Relaxed structures from a DFT study of the Pt vacancy on Pt-terminated I4/mmm Pt2Si(101)

They can include metastable forms and reference structures, such as a clean host or a free molecule. Learned potentials proposed many of the starting structures, and made any amorphous part.

A slab (Pt47Si24), relaxed in r2SCAN with the first 24 atoms held:
71
Lattice="7.8876 -7.146 0 7.8876 7.146 0 0 0 23" pbc="T T F"
Pt 5.916 -4.035 6.5
Pt 9.86 -4.035 6.5
Pt 3.944 -0.462 6.5
Pt 7.888 -0.462 6.5
Pt 11.831 -0.462 6.5
Pt 5.916 3.111 6.5
Pt 9.86 3.111 6.5
Pt 7.888 6.684 6.5
Si 3.944 -2.793 7.322
Si 7.888 -2.793 7.322
Si 11.831 -2.793 7.322
Si 1.972 0.78 7.322
Si 5.916 0.78 7.322
Si 9.86 0.78 7.322
Si 13.803 0.78 7.322
Si 7.888 4.353 7.322
Pt 7.888 -5.124 8.144
Pt 1.972 -1.551 8.144
Pt 5.916 -1.551 8.144
Pt 9.86 -1.551 8.144
Pt 13.803 -1.551 8.144
Pt 3.944 2.022 8.144
Pt 7.888 2.022 8.144
Pt 11.831 2.022 8.144
Pt 3.939 -2.751 9.775
Pt 7.889 -2.758 9.779
Pt 11.83 -2.758 9.779
Pt 1.972 0.817 9.771
Pt 5.914 0.821 9.777
Pt 9.859 0.813 9.768
Pt 13.805 0.821 9.777
Pt 7.892 4.395 9.775
Si 7.887 -5.133 10.619
Si 1.972 -1.565 10.608
Si 5.922 -1.556 10.579
Si 13.796 -1.557 10.579
Si 9.86 -1.546 10.583
Si 3.945 2.013 10.619
Si 7.889 2.025 10.591
Si 11.83 2.025 10.591
Pt 5.933 -3.943 11.434
Pt 9.859 -3.936 11.414
Pt 3.942 -0.362 11.41
Pt 7.891 -0.347 11.426
Pt 11.828 -0.347 11.426
Pt 5.898 3.203 11.434
Pt 9.86 3.224 11.433
Pt 7.89 6.784 11.41
Pt 5.941 -1.59 12.993
Pt 9.86 -1.554 13.014
Pt 13.778 -1.591 12.994
Pt 7.882 1.996 13.017
Pt 11.838 1.996 13.017
Pt 8.021 -5.237 13.105
Pt 1.971 -1.464 13.083
Pt 3.812 1.909 13.104
Si 5.95 -4.025 13.93
Si 9.86 -3.92 13.88
Si 3.958 -0.42 13.882
Si 5.882 3.121 13.93
Si 9.86 3.19 13.937
Si 7.873 6.725 13.882
Si 7.887 -0.41 13.963
Si 11.832 -0.411 13.963
Pt 3.957 -2.772 14.42
Pt 5.899 0.78 14.444
Pt 13.821 0.78 14.444
Pt 7.875 4.374 14.422
Pt 7.886 -2.794 14.451
Pt 11.834 -2.794 14.452
Pt 9.86 0.81 14.46

A slab (Pt47Si24), relaxed in r2SCAN with the first 24 atoms held:
71
Lattice="7.8876 -7.146 0 7.8876 7.146 0 0 0 23" pbc="T T F"
Pt 5.916 -4.035 6.5
Pt 9.86 -4.035 6.5
Pt 3.944 -0.462 6.5
Pt 7.888 -0.462 6.5
Pt 11.831 -0.462 6.5
Pt 5.916 3.111 6.5
Pt 9.86 3.111 6.5
Pt 7.888 6.684 6.5
Si 3.944 -2.793 7.322
Si 7.888 -2.793 7.322
Si 11.831 -2.793 7.322
Si 1.972 0.78 7.322
Si 5.916 0.78 7.322
Si 9.86 0.78 7.322
Si 13.803 0.78 7.322
Si 7.888 4.353 7.322
Pt 7.888 -5.124 8.144
Pt 1.972 -1.551 8.144
Pt 5.916 -1.551 8.144
Pt 9.86 -1.551 8.144
Pt 13.803 -1.551 8.144
Pt 3.944 2.022 8.144
Pt 7.888 2.022 8.144
Pt 11.831 2.022 8.144
Pt 3.944 -2.79 9.766
Pt 11.831 -2.764 9.779
Pt 7.868 -2.74 9.771
Pt 1.984 0.831 9.78
Pt 5.904 0.831 9.78
Pt 9.853 0.82 9.775
Pt 13.81 0.82 9.775
Pt 7.907 4.406 9.771
Si 7.899 -5.112 10.59
Si 9.853 -1.559 10.585
Si 13.81 -1.559 10.585
Si 1.993 -1.549 10.583
Si 5.894 -1.549 10.583
Si 7.876 2.034 10.59
Si 11.831 2.014 10.59
Si 3.944 2.015 10.678
Pt 5.926 -3.933 11.439
Pt 9.89 -3.934 11.426
Pt 7.883 -0.351 11.423
Pt 11.831 -0.36 11.408
Pt 3.944 -0.328 11.413
Pt 5.885 3.212 11.426
Pt 9.85 3.213 11.439
Pt 7.892 6.795 11.423
Pt 7.938 -5.142 13.023
Pt 1.983 -1.556 13.01
Pt 5.904 -1.556 13.01
Pt 9.868 -1.584 13.007
Pt 13.795 -1.584 13.007
Pt 7.837 2.004 13.023
Pt 11.831 1.973 13.008
Si 5.936 -4.002 13.943
Si 9.903 -3.945 13.885
Si 3.944 -0.472 13.907
Si 7.81 -0.358 13.941
Si 11.831 -0.434 13.918
Si 9.839 3.144 13.943
Si 5.872 3.2 13.885
Si 7.965 6.788 13.941
Pt 3.944 -2.82 14.437
Pt 7.882 -2.745 14.438
Pt 9.833 0.772 14.419
Pt 13.829 0.772 14.418
Pt 2.139 0.9 14.38
Pt 5.748 0.9 14.38
Pt 7.893 4.401 14.438
Pt 11.831 -2.827 14.504

A slab (Pt47Si24), relaxed in r2SCAN with the first 24 atoms held:
71
Lattice="7.8876 -7.146 0 7.8876 7.146 0 0 0 23" pbc="T T F"
Pt 5.916 -4.035 6.5
Pt 9.86 -4.035 6.5
Pt 3.944 -0.462 6.5
Pt 7.888 -0.462 6.5
Pt 11.831 -0.462 6.5
Pt 5.916 3.111 6.5
Pt 9.86 3.111 6.5
Pt 7.888 6.684 6.5
Si 3.944 -2.793 7.322
Si 7.888 -2.793 7.322
Si 11.831 -2.793 7.322
Si 1.972 0.78 7.322
Si 5.916 0.78 7.322
Si 9.86 0.78 7.322
Si 13.803 0.78 7.322
Si 7.888 4.353 7.322
Pt 7.888 -5.124 8.144
Pt 1.972 -1.551 8.144
Pt 5.916 -1.551 8.144
Pt 9.86 -1.551 8.144
Pt 13.803 -1.551 8.144
Pt 3.944 2.022 8.144
Pt 7.888 2.022 8.144
Pt 11.831 2.022 8.144
Pt 3.949 -2.753 9.775
Pt 7.884 -2.752 9.774
Pt 11.833 -2.759 9.779
Pt 1.975 0.819 9.777
Pt 5.916 0.816 9.771
Pt 9.857 0.819 9.777
Pt 13.804 0.812 9.768
Pt 7.887 4.386 9.779
Si 7.887 -5.124 10.59
Si 1.966 -1.558 10.579
Si 5.916 -1.567 10.608
Si 9.866 -1.558 10.579
Si 13.804 -1.547 10.583
Si 3.944 2.011 10.619
Si 7.889 2.01 10.619
Si 11.833 2.022 10.59
Pt 5.917 -3.925 11.432
Pt 9.878 -3.946 11.433
Pt 3.947 -0.364 11.411
Pt 7.886 -0.364 11.411
Pt 11.835 -0.349 11.426
Pt 5.917 3.208 11.413
Pt 9.843 3.2 11.433
Pt 7.885 6.797 11.426
Pt 7.895 -5.152 13.016
Pt 1.949 -1.594 12.993
Pt 9.885 -1.594 12.993
Pt 13.805 -1.556 13.013
Pt 11.827 1.994 13.016
Pt 5.917 -1.468 13.083
Pt 4.079 1.907 13.105
Pt 7.756 1.907 13.105
Si 5.917 -3.959 13.937
Si 9.895 -4.027 13.929
Si 3.931 -0.424 13.883
Si 7.902 -0.424 13.883
Si 9.827 3.119 13.929
Si 5.917 3.226 13.878
Si 11.832 -0.413 13.963
Si 7.89 6.733 13.963
Pt 3.933 -2.776 14.422
Pt 7.901 -2.775 14.422
Pt 1.991 0.778 14.441
Pt 9.843 0.777 14.442
Pt 11.831 -2.796 14.451
Pt 13.805 0.808 14.46
Pt 7.891 4.351 14.451

A slab (Pt47Si24), relaxed in r2SCAN with the first 24 atoms held:
71
Lattice="7.8876 -7.146 0 7.8876 7.146 0 0 0 23" pbc="T T F"
Pt 5.916 -4.035 6.5
Pt 9.86 -4.035 6.5
Pt 3.944 -0.462 6.5
Pt 7.888 -0.462 6.5
Pt 11.831 -0.462 6.5
Pt 5.916 3.111 6.5
Pt 9.86 3.111 6.5
Pt 7.888 6.684 6.5
Si 3.944 -2.793 7.322
Si 7.888 -2.793 7.322
Si 11.831 -2.793 7.322
Si 1.972 0.78 7.322
Si 5.916 0.78 7.322
Si 9.86 0.78 7.322
Si 13.803 0.78 7.322
Si 7.888 4.353 7.322
Pt 7.888 -5.124 8.144
Pt 1.972 -1.551 8.144
Pt 5.916 -1.551 8.144
Pt 9.86 -1.551 8.144
Pt 13.803 -1.551 8.144
Pt 3.944 2.022 8.144
Pt 7.888 2.022 8.144
Pt 11.831 2.022 8.144
Pt 3.944 -2.771 9.773
Pt 11.832 -2.759 9.772
Pt 7.863 -2.743 9.773
Pt 1.974 0.84 9.772
Pt 5.914 0.84 9.772
Pt 9.851 0.825 9.785
Pt 13.812 0.825 9.785
Pt 7.912 4.403 9.773
Si 7.892 -5.099 10.596
Si 9.841 -1.572 10.602
Si 13.822 -1.572 10.602
Si 2.005 -1.531 10.584
Si 5.882 -1.531 10.584
Si 3.944 2.038 10.633
Si 7.884 2.047 10.596
Si 11.832 2.031 10.585
Pt 9.872 -3.925 11.431
Pt 7.889 -0.352 11.421
Pt 11.832 -0.36 11.386
Pt 3.944 -0.286 11.411
Pt 5.903 3.221 11.431
Pt 7.886 6.794 11.421
Pt 5.921 -3.908 11.456
Pt 9.854 3.238 11.456
Pt 7.931 -5.094 13.048
Pt 2.019 -1.513 13.024
Pt 5.869 -1.513 13.024
Pt 11.832 1.994 13.005
Pt 7.844 2.052 13.048
Pt 9.914 -1.621 13.064
Pt 13.749 -1.621 13.064
Pt 3.944 3.506 13.514
Pt 2.53 1.143 13.686
Pt 5.357 1.143 13.686
Si 11.832 -0.365 13.838
Si 7.797 -0.288 13.87
Si 7.979 6.858 13.871
Si 5.947 -3.982 13.957
Si 9.829 3.164 13.957
Si 9.653 -3.824 14.229
Si 3.944 -0.62 14.214
Si 6.122 3.322 14.229
Pt 9.831 0.784 14.417
Pt 13.832 0.784 14.417
Pt 3.944 -2.877 14.538
Pt 7.775 -2.601 14.581
Pt 8.001 4.545 14.58
